Relaxed structures from a DFT study of Si on As's site at the As core of the 30° Shockley partial in GaAs (F-43m)

They can include metastable forms and reference structures, such as a clean host or a free molecule. Learned potentials proposed many of the starting structures, and made any amorphous part.

The defect in the dipole's cell (As287Ga288Si, charge -1), relaxed in r2SCAN:
576
Lattice="21.4436 -19.6645 0.9696 20.3312 19.6645 -0.8532 0 0 16.0337" pbc="T T T"
As 12.492 9.406 -0.36
Ga 28.723 10.226 -0.286
As 17.195 6.133 -0.184
As 24.151 6.123 -0.152
Ga 19.514 6.942 -0.152
Ga 26.457 6.937 -0.205
As 19.489 9.395 -0.164
As 26.427 9.388 -0.209
Ga 14.826 10.214 -0.233
Ga 21.805 10.209 -0.157
As 14.855 12.676 -0.206
As 21.913 2.852 -0.072
Ga 17.261 3.682 -0.12
Ga 24.217 3.671 -0.098
As 21.807 12.663 -0.121
Ga 17.187 13.488 -0.131
Ga 24.116 13.482 -0.148
As 24.141 15.933 -0.072
Ga 15.213 0.414 0.05
Ga 22.024 0.4 0.045
As 17.253 15.944 -0.045
Ga 19.585 16.78 -0.017
As 12.971 -0.457 0.139
Ga 26.86 -2.857 0.236
Ga 12.986 -2.915 0.284
As 31.643 -3.584 0.394
Ga 10.731 -6.305 0.467
Ga 31.623 -6.066 0.494
As 10.758 -3.899 0.473
As 8.392 -7.006 0.598
Ga 6.104 -2.891 0.725
Ga 34 -2.807 0.861
As 6.156 -0.43 0.877
Ga 3.922 0.454 0.972
As 41.227 -0.422 1.101
Ga 38.938 0.412 1.161
As 4.243 2.894 1.2
As 34.162 -0.364 1.28
Ga 6.638 3.667 1.341
As 6.635 6.143 1.36
Ga 34.489 3.747 1.506
As 34.527 6.189 1.536
Ga 8.978 6.925 1.567
Ga 11.326 10.255 1.617
As 11.432 2.818 1.693
As 32.189 2.995 1.675
As 13.688 6.13 1.721
Ga 29.909 6.997 1.672
As 29.892 9.436 1.694
As 9.575 -0.622 1.754
Ga 13.737 3.671 1.793
Ga 27.679 3.679 1.85
As 27.622 6.135 1.79
Ga 16.012 6.945 1.804
As 16 9.403 1.784
As 22.961 9.39 1.843
Ga 18.324 10.214 1.838
Ga 25.271 10.204 1.805
As 25.265 12.654 1.837
As 18.433 2.858 1.91
As 25.381 2.856 1.91
Ga 20.743 3.671 1.92
As 20.679 6.124 1.861
Ga 22.991 6.937 1.853
As 18.34 12.67 1.875
Ga 20.66 13.49 1.894
As 23.218 -0.419 2.047
As 30.042 -0.408 1.954
Ga 25.518 0.403 2.009
As 20.713 15.945 1.979
Ga 23.03 16.782 1.961
As 16.276 -0.414 2.113
Ga 11.753 0.401 2.064
Ga 18.572 0.409 2.069
As 18.731 -16.788 2.209
Ga 21.046 -15.96 2.177
As 21.043 -3.686 2.189
Ga 16.406 -2.866 2.215
Ga 23.355 -2.87 2.192
As 21.111 -13.504 2.252
Ga 16.5 -12.67 2.312
Ga 23.436 -12.69 2.265
As 16.504 -10.22 2.334
As 23.453 -10.23 2.29
Ga 18.814 -9.406 2.291
Ga 25.779 -9.415 2.334
As 18.79 -6.953 2.273
As 25.768 -6.956 2.306
Ga 21.102 -6.139 2.257
As 14.115 -3.703 2.305
As 28.051 -3.678 2.284
Ga 30.372 -2.821 2.321
Ga 14.155 -6.155 2.351
Ga 28.093 -6.135 2.378
Ga 9.558 -3 2.402
Ga 32.17 0.655 2.376
As 30.45 -10.258 2.482
Ga 11.877 -9.439 2.467
As 11.861 -6.998 2.495
As 32.793 -6.932 2.534
Ga 7.235 -6.191 2.617
As 7.251 -3.752 2.677
Ga 7.502 0.494 2.749
Ga 35.135 -6.149 2.757
As 35.191 -3.691 2.843
Ga 37.548 -2.888 2.938
As 2.84 -0.421 2.978
Ga 0.557 0.421 3.037
As 37.791 -0.435 3.147
Ga 35.508 0.367 3.244
Si 7.797 2.825 3.27
As 35.617 2.856 3.46
Ga 10.083 3.551 3.594
As 10.172 6.056 3.59
Ga 33.38 6.989 3.561
As 12.496 9.408 3.648
Ga 31.083 3.847 3.689
As 31.051 6.262 3.68
Ga 12.48 6.931 3.696
Ga 28.737 10.226 3.719
As 14.924 2.856 3.845
As 28.841 2.862 3.841
As 17.187 6.125 3.825
Ga 26.464 6.949 3.8
As 19.488 9.393 3.844
As 26.432 9.4 3.798
Ga 14.824 10.222 3.776
As 14.847 12.685 3.806
As 21.916 2.854 3.933
Ga 17.247 3.67 3.894
Ga 24.218 3.671 3.908
As 24.159 6.125 3.854
Ga 19.508 6.938 3.858
Ga 21.805 10.21 3.851
As 21.815 12.665 3.886
Ga 17.179 13.49 3.882
Ga 24.129 13.487 3.858
As 24.178 15.942 3.933
Ga 22.059 0.403 4.042
Ga 28.913 0.381 3.979
As 17.235 15.946 3.975
Ga 19.564 16.777 3.996
As 19.765 -0.417 4.063
As 26.627 -0.421 4.057
Ga 15.047 0.412 4.085
As 22.189 -16.782 4.173
Ga 17.579 -15.965 4.231
Ga 24.528 -15.966 4.185
As 17.576 -3.69 4.216
As 24.53 -3.691 4.219
Ga 19.878 -2.869 4.184
As 12.725 -0.431 4.192
As 17.642 -13.505 4.298
As 24.594 -13.505 4.269
Ga 19.954 -12.686 4.264
Ga 26.933 -12.693 4.333
As 19.968 -10.228 4.292
Ga 22.286 -9.413 4.29
As 15.328 -6.963 4.339
As 22.267 -6.957 4.27
Ga 17.631 -6.141 4.279
Ga 24.587 -6.145 4.295
Ga 12.936 -2.877 4.297
Ga 26.848 -2.866 4.253
As 13.051 -10.24 4.437
As 26.952 -10.226 4.351
Ga 15.351 -9.411 4.351
As 29.298 -6.933 4.408
As 31.659 -3.582 4.399
Ga 29.286 -9.409 4.459
Ga 10.67 -6.137 4.487
Ga 31.628 -6.066 4.5
As 10.635 -3.66 4.497
As 8.384 -6.992 4.604
Ga 6.163 -2.893 4.733
As 6.413 -0.445 4.809
Ga 34.04 -2.845 4.854
Ga 4.098 0.421 4.946
Ga 32.256 0.65 4.86
As 41.155 -0.423 5.13
Ga 38.868 0.415 5.204
As 4.251 2.876 5.214
Ga 6.63 3.643 5.198
As 34.379 -0.431 5.275
As 6.643 6.119 5.372
Ga 34.511 3.752 5.484
As 34.536 6.193 5.544
Ga 8.98 6.918 5.541
As 32.228 2.975 5.638
Ga 11.324 10.254 5.622
As 11.385 2.793 5.698
As 13.674 6.112 5.731
Ga 29.903 7.006 5.71
As 29.89 9.442 5.715
Ga 13.711 3.646 5.817
Ga 27.67 3.684 5.828
As 27.617 6.139 5.799
Ga 16.002 6.934 5.813
As 15.996 9.394 5.789
Ga 18.322 10.208 5.845
Ga 25.269 10.198 5.815
As 30.242 -0.351 5.948
As 18.437 2.858 5.915
As 25.374 2.856 5.919
Ga 20.747 3.671 5.926
As 20.68 6.123 5.868
Ga 22.992 6.935 5.858
As 22.96 9.387 5.851
As 25.258 12.647 5.851
As 18.342 12.664 5.879
Ga 20.662 13.487 5.898
Ga 18.59 0.408 6.04
Ga 25.481 0.402 6.047
As 20.717 15.943 5.977
Ga 23.033 16.784 5.954
As 16.299 -0.42 6.058
As 23.191 -0.422 6.074
As 18.716 -16.787 6.221
Ga 21.035 -15.959 6.187
As 21.039 -3.687 6.204
Ga 16.409 -2.871 6.208
Ga 23.35 -2.873 6.204
As 21.105 -13.502 6.261
Ga 16.506 -12.667 6.318
Ga 23.43 -12.683 6.268
As 16.505 -10.217 6.347
As 23.453 -10.224 6.297
Ga 18.815 -9.406 6.301
Ga 25.781 -9.409 6.342
As 18.788 -6.953 6.287
As 25.776 -6.948 6.314
Ga 14.161 -6.159 6.344
Ga 21.1 -6.141 6.269
As 14.117 -3.708 6.282
As 28.075 -3.659 6.288
Ga 30.401 -2.784 6.319
Ga 11.624 0.402 6.269
Ga 11.877 -9.442 6.441
As 11.865 -7.002 6.435
Ga 28.105 -6.122 6.384
As 30.45 -10.264 6.488
As 32.789 -6.933 6.546
Ga 7.23 -6.212 6.636
Ga 9.521 -3 6.623
As 7.226 -3.776 6.719
Ga 35.128 -6.147 6.776
As 35.175 -3.688 6.879
As 2.868 -0.416 6.918
Ga 7.338 0.441 6.937
Ga 37.526 -2.877 6.959
Ga 0.581 0.421 6.996
As 37.706 -0.418 7.203
As 9.511 -0.607 7.25
Ga 35.412 0.444 7.335
As 7.746 2.86 7.288
As 35.599 2.901 7.481
Ga 10.138 3.59 7.619
As 10.15 6.076 7.598
Ga 33.373 6.994 7.567
Ga 31.085 3.728 7.675
As 31.07 6.181 7.677
Ga 12.48 6.928 7.704
As 12.491 9.404 7.654
Ga 28.724 10.224 7.732
As 28.813 2.885 7.839
As 17.194 6.133 7.832
Ga 26.457 6.937 7.812
As 26.427 9.388 7.808
Ga 14.825 10.213 7.782
As 14.854 12.675 7.811
Ga 28.999 0.44 7.912
As 14.949 2.853 7.851
As 21.912 2.852 7.944
Ga 17.259 3.681 7.899
Ga 24.217 3.671 7.919
As 24.151 6.123 7.865
Ga 19.513 6.941 7.865
As 19.488 9.395 7.853
Ga 21.804 10.208 7.86
As 21.806 12.662 7.896
Ga 17.186 13.487 7.885
Ga 24.116 13.48 7.868
As 24.139 15.932 7.944
As 26.699 -0.409 8.033
As 17.251 15.943 7.972
Ga 19.582 16.778 8
As 19.723 -0.416 8.08
Ga 15.211 0.414 8.069
Ga 22.024 0.4 8.061
As 22.186 -16.784 8.177
Ga 17.579 -15.96 8.247
Ga 24.519 -15.962 8.178
As 17.561 -3.686 8.226
As 24.54 -3.684 8.225
Ga 19.865 -2.867 8.193
As 12.966 -0.455 8.154
As 17.64 -13.502 8.31
As 24.59 -13.503 8.27
Ga 19.953 -12.685 8.274
Ga 26.928 -12.699 8.326
As 19.971 -10.227 8.3
Ga 22.289 -9.412 8.298
As 15.313 -6.959 8.35
As 22.273 -6.955 8.278
Ga 17.62 -6.139 8.288
Ga 24.593 -6.139 8.301
Ga 12.986 -2.914 8.302
Ga 26.86 -2.858 8.253
As 13.029 -10.221 8.445
As 26.951 -10.231 8.359
Ga 15.339 -9.411 8.359
As 29.294 -6.937 8.418
As 31.642 -3.585 8.411
Ga 29.284 -9.414 8.463
Ga 10.73 -6.302 8.485
Ga 31.622 -6.068 8.511
As 10.756 -3.894 8.49
As 8.394 -7.008 8.615
Ga 6.102 -2.896 8.739
Ga 33.999 -2.808 8.878
As 6.141 -0.425 8.877
Ga 3.903 0.443 8.986
As 41.222 -0.423 9.12
Ga 38.934 0.411 9.18
As 4.219 2.886 9.222
As 34.162 -0.365 9.296
Ga 6.589 3.68 9.283
As 6.635 6.142 9.386
Ga 34.488 3.746 9.522
As 34.527 6.188 9.552
Ga 8.981 6.922 9.568
Ga 11.325 10.251 9.632
As 11.426 2.809 9.697
As 32.189 2.995 9.691
As 13.686 6.129 9.736
Ga 29.909 6.995 9.689
As 29.893 9.434 9.711
As 9.58 -0.619 9.777
Ga 13.74 3.671 9.813
As 27.622 6.135 9.807
Ga 16.013 6.944 9.821
As 15.999 9.401 9.801
Ga 25.271 10.203 9.822
As 18.434 2.857 9.927
As 25.382 2.856 9.926
Ga 20.745 3.671 9.937
Ga 27.679 3.679 9.866
As 20.679 6.124 9.878
Ga 22.991 6.937 9.87
As 22.962 9.39 9.86
Ga 18.324 10.213 9.855
As 18.34 12.669 9.892
As 25.264 12.654 9.853
Ga 20.66 13.489 9.911
As 30.042 -0.408 9.971
Ga 25.519 0.403 10.025
As 20.711 15.944 9.996
Ga 23.028 16.777 9.978
As 16.278 -0.416 10.129
As 23.218 -0.419 10.063
Ga 11.765 0.398 10.09
Ga 18.574 0.408 10.085
As 18.726 -16.789 10.228
Ga 21.039 -15.959 10.195
As 21.043 -3.686 10.206
Ga 16.409 -2.868 10.232
Ga 23.355 -2.87 10.207
As 21.107 -13.503 10.269
Ga 16.5 -12.67 10.328
Ga 23.43 -12.688 10.277
As 23.451 -10.229 10.306
Ga 18.813 -9.407 10.307
Ga 25.776 -9.414 10.349
As 18.79 -6.954 10.289
As 25.766 -6.956 10.323
Ga 21.102 -6.139 10.273
As 14.117 -3.705 10.321
As 28.051 -3.678 10.301
Ga 30.372 -2.821 10.337
As 16.504 -10.22 10.351
Ga 14.157 -6.157 10.367
Ga 28.093 -6.136 10.394
Ga 9.557 -3.006 10.422
Ga 32.169 0.654 10.393
As 30.448 -10.262 10.499
Ga 11.878 -9.441 10.483
As 11.863 -6.999 10.51
As 32.792 -6.936 10.551
Ga 7.236 -6.198 10.633
As 7.252 -3.755 10.689
Ga 35.133 -6.151 10.773
Ga 7.491 0.417 10.765
As 35.19 -3.693 10.86
Ga 37.546 -2.89 10.955
As 2.834 -0.423 10.997
Ga 0.551 0.421 11.056
As 37.789 -0.437 11.166
Ga 35.506 0.366 11.262
As 7.795 2.829 11.28
As 35.614 2.855 11.478
Ga 10.17 3.581 11.627
As 10.161 6.069 11.61
Ga 33.38 6.988 11.577
Ga 31.083 3.847 11.706
As 31.051 6.261 11.697
Ga 12.489 6.927 11.715
As 12.492 9.404 11.665
Ga 28.738 10.225 11.736
As 17.189 6.125 11.842
Ga 26.465 6.949 11.817
As 26.433 9.4 11.815
Ga 14.824 10.219 11.793
As 14.846 12.682 11.823
As 14.927 2.854 11.862
As 21.919 2.854 11.95
As 28.84 2.861 11.858
Ga 17.252 3.67 11.911
Ga 24.22 3.672 11.925
As 24.159 6.125 11.871
Ga 19.51 6.939 11.875
As 19.489 9.394 11.861
Ga 21.807 10.211 11.868
As 21.818 12.668 11.903
Ga 17.178 13.488 11.899
Ga 24.132 13.49 11.876
As 24.183 15.948 11.95
Ga 28.912 0.381 11.995
As 17.235 15.944 11.992
Ga 19.564 16.776 12.014
As 19.767 -0.418 12.079
As 26.626 -0.421 12.073
Ga 15.055 0.409 12.102
Ga 22.061 0.403 12.058
As 22.184 -16.782 12.192
Ga 17.576 -15.965 12.249
Ga 24.517 -15.956 12.204
As 17.578 -3.691 12.233
As 24.529 -3.689 12.236
Ga 19.879 -2.869 12.201
As 12.733 -0.436 12.212
As 17.64 -13.505 12.316
As 24.586 -13.499 12.287
Ga 19.952 -12.685 12.282
Ga 26.921 -12.688 12.35
As 19.966 -10.227 12.309
Ga 22.284 -9.412 12.306
As 22.266 -6.956 12.287
Ga 17.632 -6.143 12.295
Ga 24.586 -6.142 12.31
Ga 12.941 -2.884 12.314
Ga 26.848 -2.865 12.269
As 26.95 -10.223 12.368
Ga 15.351 -9.413 12.367
As 15.329 -6.965 12.356
As 29.297 -6.934 12.425
As 31.658 -3.583 12.416
As 13.051 -10.242 12.454
Ga 29.285 -9.41 12.476
Ga 10.672 -6.141 12.502
Ga 31.628 -6.068 12.517
As 10.638 -3.664 12.513
As 8.385 -6.993 12.622
Ga 6.172 -2.897 12.743
As 6.42 -0.436 12.84
Ga 34.039 -2.846 12.871
Ga 32.255 0.649 12.877
Ga 4.094 0.419 12.961
As 41.154 -0.424 13.15
Ga 38.867 0.415 13.221
As 4.251 2.875 13.223
As 34.378 -0.432 13.293
Ga 6.606 3.672 13.286
As 6.646 6.138 13.385
Ga 34.51 3.752 13.502
As 34.535 6.193 13.561
Ga 8.987 6.924 13.579
Ga 11.326 10.254 13.642
As 11.385 2.785 13.733
As 32.227 2.975 13.655
Ga 29.903 7.006 13.727
As 29.89 9.442 13.732
Ga 13.72 3.647 13.832
Ga 27.67 3.684 13.845
As 13.675 6.112 13.751
As 27.617 6.139 13.816
Ga 16.005 6.934 13.83
As 15.996 9.394 13.807
Ga 25.27 10.2 13.831
As 18.441 2.857 13.931
As 25.375 2.856 13.936
Ga 20.75 3.671 13.943
As 20.682 6.124 13.885
Ga 22.993 6.936 13.874
As 22.961 9.388 13.868
Ga 18.323 10.208 13.862
As 25.259 12.648 13.868
As 18.343 12.665 13.896
Ga 20.664 13.489 13.915
As 30.242 -0.35 13.964
As 20.72 15.944 13.993
Ga 23.038 16.786 13.973
As 16.304 -0.422 14.075
As 23.192 -0.422 14.092
Ga 18.593 0.408 14.056
Ga 25.482 0.403 14.064
As 18.715 -16.787 14.238
Ga 21.033 -15.957 14.207
As 21.039 -3.687 14.221
Ga 16.41 -2.873 14.225
Ga 23.35 -2.872 14.221
As 21.103 -13.5 14.278
Ga 16.505 -12.667 14.336
Ga 23.426 -12.679 14.291
As 23.452 -10.221 14.314
Ga 18.814 -9.405 14.319
As 18.788 -6.953 14.304
As 25.774 -6.944 14.329
Ga 21.1 -6.14 14.286
As 14.12 -3.711 14.299
As 28.074 -3.658 14.305
Ga 30.401 -2.784 14.336
Ga 11.624 0.383 14.287
As 16.505 -10.217 14.364
Ga 25.778 -9.403 14.359
Ga 14.162 -6.162 14.361
Ga 28.104 -6.12 14.4
As 30.45 -10.261 14.507
Ga 11.878 -9.445 14.457
As 11.866 -7.005 14.451
As 32.789 -6.933 14.563
Ga 9.525 -3.007 14.639
Ga 7.23 -6.21 14.652
As 7.226 -3.773 14.735
Ga 35.129 -6.148 14.794
As 35.175 -3.688 14.896
As 2.877 -0.413 14.94
Ga 37.527 -2.878 14.976
Ga 0.588 0.422 15.012
Ga 7.351 0.443 14.975
As 37.706 -0.418 15.221
As 9.518 -0.618 15.266
As 7.749 2.861 15.311
Ga 35.412 0.444 15.352
As 35.6 2.902 15.498
As 10.151 6.077 15.627
Ga 33.373 6.994 15.584
Ga 10.144 3.591 15.658
Ga 31.085 3.729 15.692
As 31.07 6.181 15.695
Ga 12.481 6.929 15.726
Ga 28.999 0.441 15.929
As 14.953 2.853 15.867
As 28.813 2.886 15.856
As 26.699 -0.409 16.05
As 19.723 -0.416 16.098
As 22.195 -16.782 16.189
Ga 24.529 -15.959 16.211
As 17.56 -3.685 16.244
As 24.54 -3.683 16.242
Ga 19.865 -2.867 16.211
Ga 17.58 -15.959 16.265
As 17.64 -13.501 16.327
As 24.592 -13.5 16.286
Ga 19.953 -12.684 16.293
As 19.971 -10.227 16.318
Ga 22.289 -9.411 16.317
As 22.273 -6.954 16.295
Ga 17.619 -6.139 16.306
Ga 24.593 -6.138 16.319
Ga 26.928 -12.69 16.357
As 26.95 -10.224 16.37
Ga 15.339 -9.411 16.377
As 15.313 -6.959 16.368
As 29.294 -6.934 16.434
As 13.029 -10.221 16.463
Ga 29.284 -9.41 16.485
